Relaxed structures: AgGa3As2Se2

In AgGa3As2Se2, every Se atom was replaced by S or Te. Each began in the structure of AgGa3As2Se2, and the atoms and the lattice relaxed within its symmetry.

AgGa3As2Se2 (P-4m2), relaxed in BLYP (our DFT code):
{"group": "P-4m2", "cell": {"a": 4.146, "c": 12.293}, "sites": [["Ag", "1a", 0, 0, 0], ["As", "2g", 0, 0.5, 0.3811], ["Ga", "1d", 0, 0, 0.5], ["Ga", "2f", 0.5, 0.5, 0.2631], ["Se", "2g", 0, 0.5, 0.8561]]}

AgGa3As2Se2 (P-4m2), relaxed in optB88-vdW (CP2K):
{"group": "P-4m2", "cell": {"a": 4.073, "c": 12.16}, "sites": [["Ag", "1a", 0, 0, 0], ["As", "2g", 0, 0.5, 0.3814], ["Ga", "1d", 0, 0, 0.5], ["Ga", "2f", 0.5, 0.5, 0.2637], ["Se", "2g", 0, 0.5, 0.856]]}

AgGa3As2S2 (P-4m2), relaxed in PBEsol (VASP):
{"group": "P-4m2", "cell": {"a": 3.92, "c": 11.4}, "sites": [["Ag", "1a", 0, 0, 0], ["As", "2g", 0, 0.5, 0.3742], ["Ga", "1d", 0, 0, 0.5], ["Ga", "2f", 0.5, 0.5, 0.2494], ["S", "2g", 0, 0.5, 0.8637]]}

AgGa3As2S2 (P-4m2), relaxed in r2SCAN (our DFT code):
{"group": "P-4m2", "cell": {"a": 3.921, "c": 11.574}, "sites": [["Ag", "1a", 0, 0, 0], ["As", "2g", 0, 0.5, 0.3759], ["Ga", "1d", 0, 0, 0.5], ["Ga", "2f", 0.5, 0.5, 0.2528], ["S", "2g", 0, 0.5, 0.8586]]}

AgGa3As2S2 (P-4m2), relaxed in BLYP (our DFT code):
{"group": "P-4m2", "cell": {"a": 4.06, "c": 11.904}, "sites": [["Ag", "1a", 0, 0, 0], ["As", "2g", 0, 0.5, 0.3757], ["Ga", "1d", 0, 0, 0.5], ["Ga", "2f", 0.5, 0.5, 0.2525], ["S", "2g", 0, 0.5, 0.8591]]}

AgGa3As2S2 (P-4m2), relaxed in optB88-vdW (CP2K):
{"group": "P-4m2", "cell": {"a": 3.993, "c": 11.728}, "sites": [["Ag", "1a", 0, 0, 0], ["As", "2g", 0, 0.5, 0.3747], ["Ga", "1d", 0, 0, 0.5], ["Ga", "2f", 0.5, 0.5, 0.2502], ["S", "2g", 0, 0.5, 0.861]]}

AgGa3As2Te2 (P-4m2), relaxed in HSE06 (our DFT code):
{"group": "P-4m2", "cell": {"a": 4.145, "c": 12.431}, "sites": [["Ag", "1a", 0, 0, 0], ["As", "2g", 0, 0.5, 0.3887], ["Ga", "1d", 0, 0, 0.5], ["Ga", "2f", 0.5, 0.5, 0.2779], ["Te", "2g", 0, 0.5, 0.8514]]}

AgGa3As2Te2 (P-4m2), relaxed in BLYP (our DFT code):
{"group": "P-4m2", "cell": {"a": 4.296, "c": 12.764}, "sites": [["Ag", "1a", 0, 0, 0], ["As", "2g", 0, 0.5, 0.3881], ["Ga", "1d", 0, 0, 0.5], ["Ga", "2f", 0.5, 0.5, 0.2766], ["Te", "2g", 0, 0.5, 0.8534]]}

AgGa3As2Te2 (P-4m2), relaxed in optB88-vdW (CP2K):
{"group": "P-4m2", "cell": {"a": 4.219, "c": 12.642}, "sites": [["Ag", "1a", 0, 0, 0], ["As", "2g", 0, 0.5, 0.3893], ["Ga", "1d", 0, 0, 0.5], ["Ga", "2f", 0.5, 0.5, 0.2789], ["Te", "2g", 0, 0.5, 0.8517]]}

AgGa3As2S2 (P-4m2), held on the lattice of AgGa3As2Se2, relaxed in HSE06 (our DFT code):
{"group": "P-4m2", "cell": {"a": 4.008, "c": 11.996}, "sites": [["Ag", "1a", 0, 0, 0], ["As", "2g", 0, 0.5, 0.3776], ["Ga", "1d", 0, 0, 0.5], ["Ga", "2f", 0.5, 0.5, 0.2561], ["S", "2g", 0, 0.5, 0.8533]]}

AgGa3As2S2 (P-4m2), held on the lattice of AgGa3As2Se2, relaxed in PBEsol (VASP):
{"group": "P-4m2", "cell": {"a": 3.998, "c": 11.801}, "sites": [["Ag", "1a", 0, 0, 0], ["As", "2g", 0, 0.5, 0.3751], ["Ga", "1d", 0, 0, 0.5], ["Ga", "2f", 0.5, 0.5, 0.251], ["S", "2g", 0, 0.5, 0.8614]]}

AgGa3As2S2 (P-4m2), held on the lattice of AgGa3As2Se2, relaxed in r2SCAN (our DFT code):
{"group": "P-4m2", "cell": {"a": 3.995, "c": 11.961}, "sites": [["Ag", "1a", 0, 0, 0], ["As", "2g", 0, 0.5, 0.3772], ["Ga", "1d", 0, 0, 0.5], ["Ga", "2f", 0.5, 0.5, 0.2554], ["S", "2g", 0, 0.5, 0.8549]]}

AgGa3As2S2 (P-4m2), held on the lattice of AgGa3As2Se2, relaxed in BLYP (our DFT code):
{"group": "P-4m2", "cell": {"a": 4.146, "c": 12.293}, "sites": [["Ag", "1a", 0, 0, 0], ["As", "2g", 0, 0.5, 0.3768], ["Ga", "1d", 0, 0, 0.5], ["Ga", "2f", 0.5, 0.5, 0.2545], ["S", "2g", 0, 0.5, 0.8561]]}

AgGa3As2S2 (P-4m2), held on the lattice of AgGa3As2Se2, relaxed in optB88-vdW (CP2K):
{"group": "P-4m2", "cell": {"a": 4.073, "c": 12.16}, "sites": [["Ag", "1a", 0, 0, 0], ["As", "2g", 0, 0.5, 0.376], ["Ga", "1d", 0, 0, 0.5], ["Ga", "2f", 0.5, 0.5, 0.2526], ["S", "2g", 0, 0.5, 0.8579]]}
